Relaxed structures from a DFT study of an O vacancy in a stack of amorphous Al2O3 between TaN(001) electrodes

They can include metastable forms and reference structures, such as a clean host or a free molecule. Learned potentials proposed many of the starting structures, and made any amorphous part.

A periodic cell (Al74N65O110Ta65), relaxed in r2SCAN:
314
Lattice="11.2093 0 0 0 11.2093 0 0.1236 -0.2526 26.5632" pbc="T T T"
N 6.239 4.521 0.037
N 9.616 9.667 0.044
N 7.115 0.208 0.125
Ta 1.965 1.446 0.141
Ta 6.522 2.278 0.059
Ta 10.86 3.052 0.086
N 1.836 3.631 0.069
Ta 4.091 4.042 0.113
Ta 8.351 5.059 0.073
Ta 5.8 6.694 0.111
Ta 4.99 11.049 0.118
Ta 9.289 0.628 0.187
Ta 1.456 5.79 0.165
Ta 10.044 7.48 0.171
Ta 3.21 8.209 0.173
Ta 0.515 10.249 0.194
Ta 8.779 2.941 1.983
Ta 10.346 5.456 2.012
N 7.611 9.287 1.987
Ta 4.583 2.037 2.071
Ta 3.388 6.271 2.147
Ta 7.807 7.103 2.126
N 2.582 1.5 2.171
Ta 1.718 3.445 2.237
Ta 5.999 4.388 2.217
N 5.602 6.583 2.25
Ta 5.421 8.814 2.193
N 0.571 9.722 2.231
Ta 9.674 9.912 2.19
Ta 2.451 10.646 2.217
N 4.726 10.952 2.174
N 9.045 0.813 2.348
N 6.762 2.354 2.286
N 10.83 3.318 2.333
N 1.321 5.526 2.325
N 9.983 7.637 2.336
Ta 1.044 7.741 2.251
N 3.186 8.539 2.256
Ta 6.945 0.167 2.354
Ta 11.193 1.169 2.355
N 3.812 4.116 2.394
N 8.171 4.98 2.359
Ta 7.315 9.357 4.164
Ta 2.06 1.452 4.289
N 4.298 1.856 4.337
N 8.658 2.774 4.313
N 10.499 5.415 4.254
Ta 5.724 6.851 4.335
Ta 0.417 10.317 4.302
N 6.161 4.647 4.414
Ta 1.431 5.939 4.442
N 3.615 6.193 4.397
N 7.829 7.139 4.418
Ta 2.96 8.333 4.358
N 2.659 10.543 4.442
Ta 4.933 11.055 4.353
Ta 9.171 0.617 4.518
Ta 6.491 2.417 4.485
N 1.785 3.659 4.525
Ta 4.065 3.969 4.543
Ta 9.968 7.451 4.525
N 0.803 8.12 4.461
N 5.15 8.92 4.475
N 9.513 9.636 4.472
N 7.034 0.285 4.638
Ta 10.754 3.346 4.58
Ta 8.357 4.949 4.58
N 11.188 1.211 4.705
N 7.385 9.281 6.209
N 2.331 1.458 6.52
Ta 10.284 5.378 6.52
N 5.604 6.661 6.519
N 3.272 8.521 6.469
Ta 4.421 2.078 6.629
N 6.613 2.177 6.624
Ta 8.631 2.946 6.567
N 3.839 4.262 6.636
N 1.225 5.682 6.552
Ta 3.319 6.378 6.587
Ta 1.05 7.95 6.638
N 0.397 10.07 6.555
N 4.8 11.059 6.629
N 10.81 3.182 6.669
Ta 6.041 4.401 6.656
N 8.097 5.067 6.731
Ta 7.814 7.255 6.698
N 10.053 7.583 6.709
N 9.164 0.734 6.764
Ta 1.768 3.563 6.817
Ta 5.389 8.908 6.785
Ta 9.399 9.71 6.797
Ta 2.572 10.525 6.827
Ta 7.023 0.064 6.922
Ta 0.206 1.037 6.933
Ta 1.445 5.846 8.644
Ta 5.738 6.872 8.617
Ta 6.415 2.53 8.739
Ta 10.945 3.333 8.746
Ta 3.071 8.525 8.671
N 8.615 2.976 8.841
Ta 3.883 4.191 8.768
Ta 8.103 5.288 8.786
N 3.562 6.368 8.768
Ta 9.694 7.678 8.818
Ta 0.546 10.288 8.787
Ta 8.986 0.573 8.915
Ta 2.126 1.716 8.884
N 4.324 1.999 8.891
N 6.028 4.684 8.86
N 10.384 5.471 8.876
N 0.9 8.017 8.934
Ta 4.962 10.996 8.867
N 5.175 8.888 9.046
N 1.789 3.807 9.061
Ta 7.355 9.359 9.062
N 9.612 9.794 9.08
N 2.69 10.722 9.118
N 6.939 0.365 9.155
N 11.143 1.191 9.169
N 7.597 7.177 9.647
O 6.608 2.766 10.845
Al 8.531 2.997 10.838
O 9.197 1.27 10.92
O 10.639 3.45 10.856
O 3.884 4.444 10.928
O 8.541 4.913 10.91
Al 10.502 5.401 10.921
O 1.185 5.93 10.853
O 10.263 7.386 10.884
Al 0.923 7.933 10.873
O 2.921 8.5 10.922
O 1.688 1.742 11.014
O 0.859 9.905 11.037
Al 2.774 10.418 11.01
O 4.607 10.87 10.992
Al 11.04 1.607 11.099
O 7.534 9.299 11.178
Al 7.366 7.52 11.378
Al 5.228 3.545 11.692
Al 2.487 5.109 11.844
O 5.661 7.641 12.036
Al 3.953 7.809 12.24
Al 5.31 0.555 12.317
O 4.361 2.112 12.38
O 2.627 0.015 12.619
O 7.123 0.338 12.641
Al 2.508 1.926 12.587
O 11.098 0.673 12.723
O 8.57 3.152 12.677
O 10.176 5.705 12.721
O 0.668 7.988 12.711
Al 8.087 10.008 12.664
Al 8.549 4.989 12.78
O 2.908 6.514 12.846
Al 10.085 7.548 12.846
O 9.763 9.439 12.798
Al 0.236 10.07 12.756
O 1.99 3.805 12.922
O 5.897 4.549 12.934
Al 8.021 1.678 13.384
Al 6.518 7.56 13.64
O 3.388 8.84 13.585
Al 1.976 7.796 13.902
O 4.891 0.04 14.015
O 7.497 9.022 14.126
Al 3.24 10.503 14.102
O 1.731 1.771 14.307
Al 11.021 1.283 14.382
O 6.689 2.277 14.429
Al 6.545 4.038 14.415
O 1.076 9.749 14.407
O 9.103 0.792 14.482
O 8.066 4.961 14.491
Al 1.279 3.787 14.59
O 5.247 7.288 14.677
O 10.805 2.989 14.788
O 9.94 7.578 14.756
Al 5.636 1.096 15.216
O 1.582 7.163 15.489
Al 8.474 8.307 15.475
O 2.839 11.051 15.743
Al 11.066 6.546 15.753
Al 2.669 1.688 15.924
O 2.487 3.529 15.875
Al 8.582 0.179 16.043
O 11.233 0.477 15.989
O 4.455 2.108 16.014
O 6.075 4.676 16.039
Al 10.211 4.026 16.084
Al 1.225 10.375 16.077
O 3.876 5.629 16.16
Al 5.439 6.486 16.153
O 7.432 7.01 16.171
O 6.781 0.256 16.287
Al 7.898 5.252 16.294
Al 4.149 3.907 16.516
O 8.48 3.55 16.591
O 8.809 9.706 16.575
O 9.643 5.678 16.657
Al 2.502 6.347 16.826
O 9.252 1.133 17.378
O 1.796 1.5 17.496
Al 11.143 1.536 17.487
O 11.171 7.27 17.493
O 10.962 3.33 17.564
O 0.98 9.755 17.737
O 5.464 7.05 17.819
Al 8.191 2.441 17.892
O 2.921 7.686 17.906
Al 6.167 0.239 18.009
O 6.497 2.033 18.176
O 1.926 5.323 18.174
O 4.228 3.847 18.264
Al 9.705 6.52 18.309
O 4.882 10.374 18.322
Al 1.267 8.084 18.36
Al 8.708 9.667 18.4
O 8.564 7.931 18.516
O 8.02 5.598 18.585
Al 0.55 4.402 18.717
Al 6.996 7.12 18.655
O 7.479 10.811 19.044
Al 2.385 1.579 19.178
Al 4.352 7.543 19.225
O 11.165 1.082 19.256
Al 5.388 2.914 19.322
Al 0.519 10.553 19.336
O 4.149 1.542 19.43
O 10.109 9.808 19.375
O 8.799 2.923 19.497
O 1.714 3.258 19.538
Al 3.11 4.639 19.489
O 10.635 5.554 19.54
O 2.256 -0.174 19.63
Al 3.945 10.423 19.759
O 6.269 4.332 20.003
Al 7.984 4.468 19.983
O 6.17 7.888 19.989
O 4.068 6.007 20.072
O 1.114 7.746 20.058
O 3.509 8.767 20.304
Al 9.925 1.801 20.407
Al 7.391 0.106 20.884
O 6.359 1.793 20.912
O 4.065 3.591 20.878
O 9.169 0.397 21.1
O 1.646 5.138 21.11
Al 0.193 6.485 21.098
O 0.556 10.088 21.133
Al 9.837 9.663 21.178
O 4.648 -0.146 21.264
O 2.348 1.637 21.334
Al 4.294 1.707 21.277
O 10.829 3.009 21.317
Al 5.122 5.047 21.26
Al 1.433 3.292 21.369
Al 2.014 8.656 21.378
O 7.894 9.507 21.39
O 10.187 7.825 21.483
O 8.423 4.972 21.564
Al 6.762 8.052 21.695
Al 1.624 0.113 21.902
O 5.937 6.423 22.048
Al 9.655 3.972 22.4
O 10.822 5.357 22.623
O 1.505 7.367 22.573
O 2.615 10.037 22.62
O 6.855 0.138 22.721
O 8.506 2.609 22.717
Al 6.629 2.307 22.761
O 5.408 8.746 22.756
Al 5.223 10.506 22.84
O 6.12 4.138 22.876
Al 1.986 5.389 22.926
O 7.966 7.296 22.898
O 0.432 0.815 22.987
O 4.798 1.868 22.965
O 1.756 3.547 23.097
O 3.771 5.637 23.076
Al 7.376 5.602 23.053
Al 9.559 7.883 23.132
O 9.822 9.73 23.116
Al 4.712 7.227 23.474
Al 8.196 10.507 23.525
Al 0.999 2.209 24.011
Al 4.882 4.585 24.175
O 8.732 4.912 24.237
Al 10.868 10.927 24.157
O 10.637 3.074 24.368
Al 10.615 5.348 24.439
Al 1.222 7.684 24.446
O 4.511 10.878 24.437
O 9.174 0.49 24.466
Al 8.778 2.308 24.47
O 10.506 7.265 24.489
O 3.231 8.13 24.503
Al 2.839 9.996 24.478
O 2.451 1.296 24.573
Al 4.184 1.687 24.581
O 6.915 2.106 24.577
O 1.342 5.795 24.571
O 5.789 6.21 24.552
O 7.568 9.326 24.583
O 0.946 9.612 24.563
N 0.155 0.717 25.755
N 10.656 5.043 26.314
N 8.801 2.569 26.356
N 8.045 6.943 26.442
N 4.401 1.609 26.455
N 3.745 5.881 26.528
N 1.158 7.75 26.486
N 5.394 8.603 26.511
Ta 7.495 8.989 26.453
N 2.848 10.255 26.47

A periodic cell (Al74N65O110Ta65), relaxed in r2SCAN:
314
Lattice="11.2093 0 0 0 11.2093 0 0.1236 -0.2526 26.5632" pbc="T T T"
N 6.224 4.51 0.046
N 7.097 0.189 0.142
Ta 1.945 1.441 0.145
Ta 6.502 2.263 0.068
Ta 10.839 3.042 0.094
N 1.822 3.627 0.08
Ta 4.085 4.028 0.125
Ta 8.332 5.049 0.071
Ta 5.78 6.684 0.128
N 9.6 9.646 0.061
Ta 4.973 11.059 0.128
Ta 9.27 0.603 0.198
Ta 1.422 5.782 0.176
Ta 10.031 7.463 0.183
Ta 3.195 8.201 0.19
Ta 0.496 10.242 0.205
Ta 8.764 2.925 1.99
Ta 10.341 5.439 2.017
N 7.585 9.27 1.987
Ta 4.572 2.023 2.08
Ta 7.793 7.086 2.139
N 2.572 1.49 2.171
Ta 1.701 3.43 2.244
Ta 5.999 4.377 2.234
Ta 3.372 6.266 2.173
Ta 5.409 8.801 2.22
N 0.55 9.714 2.243
Ta 9.646 9.884 2.209
Ta 2.432 10.636 2.226
N 4.718 10.939 2.182
N 6.751 2.335 2.3
N 10.816 3.3 2.345
N 1.312 5.516 2.338
N 5.592 6.57 2.26
Ta 1.032 7.734 2.258
N 3.175 8.536 2.264
Ta 6.935 0.148 2.372
N 9.032 0.798 2.358
Ta 11.175 1.15 2.363
N 3.802 4.107 2.393
N 8.175 4.968 2.382
N 9.97 7.608 2.358
Ta 7.305 9.327 4.187
Ta 2.046 1.432 4.287
N 4.285 1.839 4.338
N 8.65 2.748 4.34
N 10.484 5.404 4.26
Ta 5.706 6.834 4.336
Ta 0.4 10.295 4.319
N 6.156 4.639 4.432
N 3.604 6.173 4.415
N 7.812 7.119 4.441
Ta 2.956 8.314 4.358
N 2.643 10.524 4.445
Ta 4.925 11.039 4.367
Ta 9.159 0.579 4.522
Ta 6.478 2.399 4.496
N 1.774 3.64 4.521
Ta 4.068 3.954 4.541
Ta 1.419 5.922 4.454
N 0.792 8.098 4.471
N 5.138 8.905 4.504
N 9.497 9.607 4.502
Ta 10.735 3.343 4.589
Ta 8.342 4.933 4.616
Ta 9.951 7.431 4.566
N 7.023 0.264 4.653
N 11.17 1.202 4.701
N 7.356 9.244 6.239
N 2.326 1.431 6.512
Ta 10.281 5.382 6.529
N 3.245 8.5 6.47
Ta 4.412 2.061 6.631
N 6.592 2.143 6.637
Ta 8.591 2.941 6.591
N 3.852 4.244 6.627
N 1.228 5.65 6.553
Ta 3.323 6.358 6.604
N 5.594 6.654 6.555
N 0.383 10.044 6.567
N 4.794 11.046 6.628
N 10.786 3.182 6.671
Ta 6.066 4.401 6.672
Ta 1.032 7.915 6.651
N 9.155 0.728 6.766
Ta 1.768 3.533 6.803
N 8.125 5.067 6.821
Ta 7.796 7.24 6.772
N 10.03 7.572 6.769
Ta 5.356 8.899 6.814
Ta 9.38 9.697 6.83
Ta 2.555 10.51 6.816
Ta 7.031 0.034 6.932
Ta 0.191 1.026 6.919
Ta 1.452 5.84 8.639
Ta 6.411 2.517 8.747
Ta 10.955 3.3 8.745
Ta 5.742 6.844 8.696
Ta 3.084 8.503 8.667
Ta 3.883 4.153 8.753
N 3.557 6.34 8.791
Ta 0.545 10.275 8.781
Ta 8.988 0.543 8.916
Ta 2.141 1.695 8.86
N 4.332 1.964 8.88
N 8.617 2.935 8.861
N 6.029 4.654 8.885
Ta 8.086 5.303 8.886
N 10.403 5.444 8.883
Ta 9.69 7.667 8.876
N 0.914 8.01 8.938
Ta 4.971 10.937 8.852
N 1.788 3.792 9.043
N 5.173 8.84 9.112
Ta 7.343 9.293 9.149
N 9.612 9.771 9.121
N 2.693 10.699 9.097
N 6.941 0.34 9.158
N 11.154 1.165 9.169
N 7.462 7.133 9.866
Al 8.552 2.967 10.841
O 1.231 5.911 10.846
O 6.606 2.715 10.857
O 10.695 3.411 10.853
O 3.883 4.343 10.899
O 8.605 4.862 10.896
Al 10.563 5.357 10.918
O 10.335 7.371 10.881
Al 0.939 7.926 10.879
O 2.923 8.492 10.899
O 9.224 1.235 10.955
O 1.738 1.693 11
O 0.891 9.907 11.049
Al 2.764 10.447 10.989
O 4.597 10.845 10.971
Al 11.074 1.585 11.095
O 7.519 9.294 11.223
Al 5.229 3.49 11.692
Al 7.319 7.529 11.711
Al 2.515 5.047 11.791
Al 3.986 7.803 12.144
Al 5.354 0.533 12.242
O 4.388 2.046 12.443
O 7.146 0.36 12.547
O 5.664 8.016 12.546
O 2.669 0.018 12.627
Al 2.52 1.912 12.595
Al 8.191 10.091 12.597
O 11.16 0.686 12.73
O 8.578 3.163 12.661
O 10.284 5.651 12.708
O 0.701 7.978 12.738
Al 8.604 5.053 12.753
O 3.021 6.447 12.786
Al 10.027 7.51 12.8
O 9.818 9.46 12.776
Al 0.273 10.069 12.762
O 1.994 3.781 12.892
O 5.813 4.537 12.917
Al 8.053 1.67 13.325
O 3.373 8.778 13.554
Al 2.037 7.603 13.834
Al 5.691 9.109 14.027
O 5.023 10.918 13.952
O 7.487 9.31 14.118
Al 3.02 10.418 14.124
O 1.76 1.811 14.338
O 6.677 2.186 14.333
Al 6.56 3.96 14.321
O 9.124 0.785 14.44
Al 11.024 1.297 14.386
O 8.075 4.897 14.433
O 1.162 9.879 14.404
Al 1.314 3.778 14.577
O 9.894 7.595 14.725
O 10.831 3.003 14.805
Al 5.647 1.02 15.168
Al 8.366 8.295 15.346
O 1.595 7.111 15.45
O 5.124 8.522 15.493
O 2.887 -0.107 15.751
O 2.647 3.672 15.783
Al 11.018 6.579 15.751
Al 2.74 1.772 15.921
O 4.501 2.076 15.931
Al 8.589 0.148 15.999
O 11.229 0.49 15.993
O 6.086 4.46 15.953
O 4.088 5.869 16.042
O 7.274 6.982 15.985
Al 10.183 4.087 16.059
Al 1.263 10.447 16.119
Al 7.79 5.232 16.168
Al 5.445 7.041 16.237
O 6.785 0.227 16.264
Al 4.351 4.044 16.401
O 8.788 9.669 16.528
O 8.48 3.577 16.591
O 9.518 5.745 16.632
Al 2.609 6.368 16.768
O 9.241 1.133 17.337
O 1.8 1.584 17.45
Al 11.129 1.584 17.456
O 10.955 3.377 17.542
O 11.165 7.254 17.481
O 0.983 9.736 17.72
Al 8.191 2.447 17.865
O 2.951 7.692 17.905
Al 6.185 0.218 17.995
O 5.536 7.052 17.969
O 1.998 5.329 18.095
O 6.508 2.011 18.163
O 4.295 3.9 18.176
Al 9.676 6.508 18.301
Al 1.279 8.055 18.341
O 4.894 10.376 18.341
Al 8.715 9.657 18.35
O 8.533 7.93 18.477
Al 0.594 4.447 18.657
O 8.057 5.622 18.745
Al 7.026 7.099 18.856
O 7.492 10.789 19.046
O 11.176 1.09 19.216
Al 2.368 1.599 19.153
Al 5.395 2.923 19.268
Al 4.359 7.564 19.285
Al 0.52 10.551 19.309
O 4.135 1.584 19.4
Al 3.17 4.637 19.416
O 10.103 9.803 19.359
O 8.794 2.898 19.49
O 1.731 3.301 19.509
O 10.681 5.567 19.509
O 2.256 -0.162 19.555
Al 3.929 10.433 19.75
O 6.258 4.317 20.027
Al 7.979 4.418 20.039
O 1.122 7.75 20.048
O 4.066 6.011 20.09
O 6.18 7.948 20.108
O 3.497 8.785 20.324
Al 9.938 1.795 20.381
Al 7.391 0.125 20.878
O 6.353 1.786 20.905
O 4.039 3.604 20.855
O 9.179 0.394 21.088
O 1.613 5.16 21.131
Al 0.193 6.472 21.073
O 0.569 10.102 21.11
Al 4.284 1.725 21.25
Al 9.853 9.666 21.172
O 4.608 -0.127 21.259
O 2.32 1.638 21.295
O 10.833 2.992 21.313
Al 1.436 3.316 21.345
Al 5.105 5.04 21.291
Al 1.996 8.663 21.385
O 10.18 7.816 21.455
O 7.903 9.537 21.5
O 8.425 4.924 21.616
Al 6.759 8.062 21.794
Al 1.615 0.125 21.919
O 5.938 6.413 22.087
Al 9.675 3.919 22.435
O 10.795 5.353 22.642
O 1.486 7.384 22.587
O 2.6 10.046 22.634
O 6.826 0.158 22.723
O 8.485 2.582 22.736
Al 6.608 2.282 22.769
O 5.387 8.757 22.804
Al 5.19 10.525 22.837
O 6.101 4.124 22.889
Al 1.965 5.389 22.934
O 7.982 7.276 22.93
O 0.416 0.81 22.997
O 4.764 1.874 22.953
O 1.747 3.543 23.085
O 3.755 5.633 23.077
Al 7.382 5.576 23.072
Al 9.585 7.861 23.118
O 9.853 9.707 23.112
Al 4.684 7.226 23.505
Al 8.186 10.463 23.454
Al 0.981 2.215 24.003
Al 4.863 4.578 24.185
Al 10.851 10.918 24.166
O 10.606 3.069 24.34
O 8.7 4.913 24.291
O 4.489 10.891 24.441
O 9.147 0.451 24.455
Al 8.747 2.261 24.481
Al 10.591 5.348 24.45
O 10.499 7.26 24.502
Al 1.211 7.682 24.459
O 3.217 8.126 24.519
Al 2.823 9.995 24.493
O 2.429 1.303 24.577
Al 4.165 1.688 24.579
O 6.881 2.087 24.59
O 1.33 5.791 24.581
O 5.752 6.207 24.582
O 7.566 9.327 24.582
O 0.937 9.609 24.58
N 0.129 0.712 25.763
N 10.639 5.023 26.318
N 8.784 2.545 26.361
Ta 7.486 8.97 26.44
N 4.378 1.607 26.459
N 8.028 6.931 26.453
N 1.146 7.743 26.498
N 5.387 8.601 26.538
N 2.833 10.251 26.48
N 3.718 5.869 26.56

A periodic cell (Al74N65O110Ta65, net moment 1 μB), relaxed in r2SCAN:
314
Lattice="11.2093 0 0 0 11.2093 0 0.1236 -0.2526 26.5632" pbc="T T T"
N 6.222 4.516 0.046
N 7.102 0.197 0.132
Ta 1.951 1.444 0.144
Ta 6.513 2.267 0.067
Ta 10.847 3.043 0.089
N 1.826 3.629 0.078
Ta 4.088 4.036 0.128
Ta 8.33 5.048 0.066
Ta 5.785 6.691 0.116
N 9.604 9.654 0.06
Ta 4.974 11.056 0.127
Ta 9.28 0.608 0.188
Ta 1.422 5.784 0.173
Ta 10.024 7.467 0.179
Ta 3.205 8.207 0.189
Ta 0.503 10.243 0.203
Ta 8.761 2.938 1.985
Ta 10.348 5.446 2.016
N 7.592 9.275 1.98
Ta 4.581 2.029 2.086
Ta 7.809 7.097 2.143
N 2.584 1.499 2.17
Ta 1.698 3.43 2.243
Ta 6.005 4.382 2.238
Ta 3.382 6.278 2.173
N 5.607 6.577 2.236
Ta 5.409 8.806 2.212
N 0.56 9.713 2.239
Ta 9.656 9.887 2.207
Ta 2.437 10.642 2.223
N 4.721 10.948 2.183
N 9.032 0.807 2.342
N 6.758 2.337 2.302
N 10.812 3.306 2.34
N 1.324 5.517 2.332
Ta 1.037 7.733 2.253
N 3.172 8.543 2.276
Ta 6.941 0.144 2.361
Ta 11.174 1.155 2.355
N 3.804 4.114 2.389
N 8.178 4.977 2.38
N 9.979 7.623 2.353
Ta 7.316 9.326 4.181
Ta 2.047 1.434 4.282
N 4.301 1.835 4.35
N 8.659 2.756 4.348
N 10.501 5.416 4.257
Ta 5.69 6.835 4.33
Ta 0.405 10.297 4.311
N 6.165 4.662 4.423
N 3.611 6.177 4.406
Ta 2.964 8.33 4.382
N 2.647 10.53 4.446
Ta 4.932 11.022 4.364
Ta 9.156 0.569 4.502
Ta 6.487 2.431 4.501
N 1.775 3.64 4.509
Ta 4.083 3.96 4.528
Ta 1.437 5.927 4.45
N 7.805 7.127 4.462
N 0.798 8.097 4.46
N 5.153 8.902 4.501
N 9.506 9.604 4.495
N 7.019 0.274 4.635
Ta 10.736 3.355 4.586
Ta 8.354 4.961 4.604
Ta 9.951 7.435 4.551
N 11.165 1.206 4.685
N 7.386 9.243 6.225
N 2.325 1.434 6.508
Ta 10.271 5.378 6.524
N 1.223 5.664 6.549
N 5.614 6.651 6.534
N 3.285 8.511 6.475
Ta 4.4 2.059 6.641
N 6.573 2.128 6.625
Ta 8.565 2.942 6.602
N 3.836 4.24 6.608
Ta 3.33 6.366 6.607
Ta 1.039 7.929 6.642
N 0.381 10.046 6.556
N 4.795 11.026 6.626
N 9.149 0.721 6.743
N 10.763 3.168 6.662
Ta 6.058 4.414 6.662
Ta 1.751 3.537 6.782
N 8.112 5.064 6.808
Ta 7.783 7.223 6.793
N 10.04 7.567 6.755
Ta 5.413 8.864 6.841
Ta 9.393 9.688 6.816
Ta 2.554 10.512 6.805
Ta 7.022 0.029 6.918
Ta 0.195 1.018 6.905
Ta 1.433 5.82 8.637
Ta 3.041 8.487 8.648
Ta 6.415 2.479 8.739
Ta 10.94 3.298 8.733
Ta 3.914 4.111 8.739
N 8.611 2.936 8.84
N 3.523 6.324 8.784
Ta 0.531 10.258 8.783
Ta 8.987 0.552 8.9
Ta 2.114 1.689 8.868
N 4.31 1.947 8.887
N 6.035 4.64 8.868
Ta 8.061 5.301 8.872
N 10.379 5.448 8.885
Ta 5.664 6.861 8.859
Ta 9.704 7.671 8.882
N 0.902 7.994 8.94
Ta 4.955 10.975 8.852
N 1.798 3.783 9.012
N 6.932 0.329 9.145
N 5.131 8.909 9.057
Ta 7.372 9.305 9.117
N 9.6 9.766 9.121
N 2.673 10.681 9.102
N 11.149 1.16 9.15
N 7.689 7.172 9.793
O 6.607 2.694 10.839
Al 8.52 2.94 10.818
O 10.678 3.43 10.837
O 1.215 5.871 10.842
O 9.218 1.235 10.896
O 3.861 4.255 10.866
O 8.561 4.842 10.912
Al 10.54 5.374 10.907
O 10.366 7.371 10.909
Al 0.991 7.912 10.897
O 2.931 8.439 10.888
O 1.708 1.736 10.991
O 0.887 9.873 11.044
Al 2.81 10.342 11.003
O 4.607 10.836 10.96
Al 11.058 1.611 11.084
O 7.399 9.254 11.182
Al 4.315 7.346 11.527
Al 6.938 7.507 11.489
Al 5.216 3.441 11.681
Al 2.514 4.993 11.761
Al 5.344 0.48 12.278
O 4.379 2.006 12.427
O 7.153 0.301 12.536
O 2.643 -0.008 12.588
Al 2.517 1.888 12.575
O 8.604 3.076 12.648
O 3.154 6.413 12.631
O 5.56 8.012 12.616
Al 8.086 9.95 12.609
O 11.115 0.715 12.7
O 10.211 5.677 12.705
O 9.785 9.41 12.727
Al 0.226 10.115 12.728
Al 8.624 4.897 12.752
Al 10.173 7.534 12.823
O 0.801 7.937 12.763
O 1.99 3.768 12.894
O 5.783 4.474 12.919
Al 8.057 1.592 13.333
Al 2.269 7.537 13.735
O 3.444 8.832 13.803
O 4.99 10.948 13.973
Al 5.399 9.039 14.062
O 7.392 9.217 14.096
Al 2.918 10.451 14.136
O 1.767 1.781 14.327
O 6.68 2.143 14.321
Al 6.528 3.912 14.324
Al 11.034 1.268 14.392
O 8.04 4.872 14.397
O 1.045 10.014 14.375
O 9.139 0.758 14.465
Al 1.32 3.763 14.575
O 9.862 7.58 14.69
O 10.84 2.986 14.791
Al 5.641 0.989 15.175
O 1.645 7.06 15.349
Al 8.297 8.282 15.329
Al 11.052 6.569 15.686
O 5.246 8.573 15.675
O 2.837 -0.112 15.781
O 2.652 3.655 15.777
Al 2.735 1.754 15.936
O 4.5 2.054 15.942
Al 8.593 0.136 16.021
O 11.218 0.521 16.034
O 6.096 4.404 15.963
O 4.117 5.859 16.029
O 7.289 6.923 16.008
Al 10.209 4.072 16.052
Al 1.214 10.448 16.122
Al 7.8 5.191 16.152
O 6.795 0.231 16.281
Al 5.473 7.026 16.279
Al 4.356 4.023 16.399
O 8.774 9.648 16.524
O 8.503 3.548 16.571
O 9.54 5.721 16.597
Al 2.625 6.377 16.725
O 9.238 1.112 17.374
O 11.199 7.24 17.426
O 1.804 1.598 17.477
Al 11.133 1.59 17.485
O 10.963 3.379 17.547
O 0.974 9.732 17.728
Al 8.193 2.438 17.864
O 2.962 7.688 17.888
Al 6.187 0.207 17.999
O 5.544 6.978 18.008
O 2.022 5.329 18.067
O 6.513 2.004 18.176
O 4.308 3.891 18.174
Al 9.693 6.496 18.256
Al 1.29 8.046 18.324
Al 8.708 9.642 18.347
O 4.891 10.377 18.357
O 8.552 7.911 18.474
Al 0.615 4.459 18.637
O 8.082 5.598 18.727
Al 7.048 7.072 18.863
O 7.487 10.771 19.059
O 11.186 1.09 19.24
Al 2.368 1.601 19.174
Al 5.403 2.917 19.272
Al 4.364 7.555 19.28
Al 0.515 10.541 19.314
O 4.135 1.585 19.41
Al 3.187 4.635 19.393
O 10.093 9.805 19.362
O 8.798 2.894 19.491
O 1.74 3.32 19.512
O 10.701 5.579 19.483
O 2.252 -0.166 19.591
Al 3.931 10.429 19.763
O 6.261 4.323 20.024
Al 7.983 4.413 20.031
O 1.124 7.755 20.035
O 4.055 6.011 20.099
O 6.209 7.945 20.108
O 3.506 8.775 20.328
Al 9.939 1.794 20.389
Al 7.39 0.13 20.877
O 6.356 1.792 20.908
O 4.044 3.608 20.857
O 9.177 0.396 21.099
O 1.597 5.176 21.139
Al 0.192 6.475 21.053
O 0.56 10.091 21.115
Al 9.857 9.662 21.172
O 4.608 -0.122 21.269
O 2.318 1.653 21.293
Al 4.285 1.732 21.255
O 10.834 2.999 21.315
Al 1.437 3.334 21.341
Al 5.106 5.043 21.285
O 10.179 7.811 21.45
Al 1.997 8.66 21.381
O 7.908 9.543 21.528
O 8.422 4.927 21.609
Al 6.765 8.062 21.798
Al 1.619 0.125 21.893
O 5.931 6.417 22.092
Al 9.674 3.928 22.421
O 10.782 5.357 22.647
O 1.488 7.39 22.59
O 2.598 10.047 22.628
O 6.828 0.169 22.728
O 8.492 2.59 22.736
Al 6.612 2.283 22.77
O 5.393 8.76 22.808
Al 5.199 10.529 22.841
O 6.105 4.127 22.891
Al 1.962 5.401 22.932
O 7.985 7.271 22.932
O 0.429 0.809 22.988
O 4.766 1.884 22.957
O 1.75 3.553 23.082
O 3.752 5.637 23.083
Al 7.381 5.574 23.07
Al 9.591 7.853 23.114
O 9.866 9.7 23.113
Al 8.195 10.457 23.433
Al 4.685 7.226 23.498
Al 0.99 2.218 23.988
Al 4.86 4.579 24.18
Al 10.86 10.918 24.156
O 8.696 4.914 24.301
O 9.155 0.451 24.445
O 10.62 3.066 24.354
O 4.49 10.895 24.443
Al 8.756 2.26 24.476
Al 10.589 5.346 24.452
O 10.499 7.262 24.507
Al 1.212 7.686 24.46
O 3.219 8.129 24.52
Al 2.826 9.994 24.485
O 2.434 1.316 24.582
Al 4.17 1.693 24.58
O 6.888 2.094 24.592
O 1.328 5.794 24.582
O 5.749 6.209 24.582
O 7.575 9.332 24.577
O 0.943 9.61 24.583
N 0.137 0.709 25.761
N 10.639 5.026 26.322
N 8.791 2.546 26.357
Ta 7.481 8.99 26.433
N 4.39 1.612 26.462
N 8.023 6.935 26.461
N 1.149 7.743 26.501
N 5.387 8.605 26.526
N 2.838 10.255 26.48
N 3.716 5.871 26.558
